Relaxed structures from a DFT study of the gas-phase ligand exchange Ti(N(CH3)2)4 + AlH3 → TiH(N(CH3)2)3 + AlH2(N(CH3)2)

They can include metastable forms and fragments. Learned potentials proposed many of the starting structures.

A free molecule (6 C, 19 H, 3 N and 1 Ti atoms, singlet), relaxed in ωB97X-D3(BJ):
29
pbc="F F F"
Ti 0.251 -0.037 0.564
C -2.676 0.806 0.428
H -2.825 -0.219 0.059
H -3.062 1.501 -0.342
H -3.294 0.941 1.336
N -1.277 1.042 0.696
C -0.982 2.377 1.187
H -1.268 3.156 0.453
H 0.099 2.484 1.386
H -1.509 2.591 2.135
C 1.542 1.926 -1.379
H 0.582 2.455 -1.288
H 1.698 1.691 -2.45
H 2.349 2.618 -1.07
N 1.53 0.727 -0.574
C 2.761 -0.042 -0.634
H 2.978 -0.39 -1.663
H 3.629 0.546 -0.282
H 2.691 -0.933 0.015
C -1.117 -2.43 0.934
H -2.057 -2.715 0.423
H -1.38 -1.754 1.767
H -0.682 -3.342 1.383
N -0.187 -1.779 0.028
C 0.229 -2.602 -1.084
H 0.733 -3.526 -0.741
H -0.635 -2.906 -1.705
H 0.927 -2.047 -1.727
H 0.954 -0.139 2.144

The products' complex (1 Al, 8 C, 27 H, 4 N and 1 Ti atoms, singlet), relaxed in ωB97X-D3(BJ):
41
pbc="F F F"
Ti -0.41 -0.109 0.096
C 0.15 -0.658 -2.892
H 0.207 -1.695 -3.277
H -0.284 -0.029 -3.692
H 1.17 -0.292 -2.709
N -0.642 -0.586 -1.689
C -2.045 -0.914 -1.869
H -2.584 -0.834 -0.906
H -2.54 -0.224 -2.579
H -2.175 -1.949 -2.238
C 1.804 0.307 2.048
H 2.803 0.697 2.311
H 1.062 0.98 2.505
H 1.684 -0.691 2.5
N 1.623 0.243 0.592
C 2.495 -0.793 0.032
H 2.354 -0.869 -1.054
H 2.271 -1.775 0.484
H 3.56 -0.56 0.215
C -0.997 2.549 -1.285
H -0.924 3.646 -1.407
H -0.595 2.077 -2.191
H -2.069 2.291 -1.203
N -0.26 2.1 -0.1
C -0.71 2.872 1.065
H -0.48 3.947 0.944
H -0.209 2.532 1.982
H -1.796 2.756 1.215
C -0.892 -1.784 2.484
H -0.898 -0.773 2.918
H -0.158 -2.396 3.044
H -1.895 -2.221 2.662
N -0.583 -1.737 1.069
C -0.58 -3.06 0.474
H 0.173 -3.715 0.955
H -1.564 -3.558 0.585
H -0.342 -3.001 -0.598
Al 1.64 1.983 -0.248
H -1.837 0.414 0.869
H 2.064 1.78 -1.779
H 2.407 3.049 0.667

An intermediate (1 Al, 8 C, 27 H, 4 N and 1 Ti atoms, singlet), relaxed in ωB97X-D3(BJ):
41
pbc="F F F"
Ti -0.222 -0.029 -0.077
C 2.644 -0.979 -0.855
H 3.355 -1.823 -0.905
H 2.591 -0.534 -1.858
H 3.045 -0.228 -0.152
N 1.322 -1.437 -0.435
C 1.411 -2.163 0.84
H 0.403 -2.415 1.212
H 1.958 -3.114 0.722
H 1.921 -1.557 1.607
C 0.348 1.359 -2.568
H 0.3 2.45 -2.752
H 0.218 0.837 -3.532
H 1.36 1.129 -2.202
N -0.656 0.946 -1.608
C -2.009 1.238 -2.041
H -2.15 2.323 -2.205
H -2.731 0.9 -1.286
H -2.238 0.718 -2.99
C 1.488 2.352 0.635
H 1.335 2.558 -0.433
H 2.58 2.297 0.819
H 1.107 3.227 1.2
N 0.811 1.137 1.033
C 0.961 0.881 2.452
H 2.019 0.711 2.735
H 0.38 -0.004 2.753
H 0.597 1.738 3.053
C -2.472 -1.49 1.382
H -2.037 -2.372 0.895
H -2.46 -1.655 2.478
H -3.533 -1.425 1.071
N -1.744 -0.29 1.026
C -2.301 0.89 1.666
H -3.361 1.034 1.38
H -1.746 1.793 1.369
H -2.264 0.815 2.771
Al 0.196 -2.376 -1.683
H 0.207 -3.948 -1.391
H -1.107 -1.662 -0.964
H 0.474 -1.832 -3.16

The reactants' complex (1 Al, 8 C, 27 H, 4 N and 1 Ti atoms, singlet), relaxed in ωB97X-D3(BJ):
41
pbc="F F F"
Ti -0.181 0.075 0.209
C 0.434 -0.883 -2.55
H 1.17 -1.286 -3.269
H -0.135 -0.083 -3.053
H -0.256 -1.696 -2.288
N 1.114 -0.385 -1.342
C 1.998 0.741 -1.692
H 2.587 1.046 -0.815
H 1.427 1.616 -2.05
H 2.705 0.442 -2.484
C -1.736 1.672 -1.517
H -2.347 2.54 -1.204
H -0.696 2.026 -1.624
H -2.086 1.358 -2.518
N -1.814 0.589 -0.555
C -3.161 0.104 -0.344
H -3.172 -0.674 0.431
H -3.591 -0.32 -1.272
H -3.828 0.922 -0.012
C 1.731 1.444 1.868
H 1.603 1.583 2.958
H 2.442 2.214 1.512
H 2.192 0.459 1.697
N 0.458 1.549 1.172
C -0.172 2.842 1.356
H -1.153 2.87 0.864
H 0.454 3.657 0.943
H -0.326 3.056 2.43
C 0.004 -1.659 2.643
H -0.835 -1.918 3.315
H 0.728 -2.493 2.651
H 0.504 -0.769 3.048
N -0.47 -1.404 1.299
C -1.177 -2.53 0.711
H -0.549 -3.435 0.704
H -1.447 -2.318 -0.337
H -2.112 -2.743 1.264
Al 2.254 -1.855 -0.636
H 1.326 -3.164 -0.679
H 3.483 -1.862 -1.677
H 2.631 -1.33 0.844
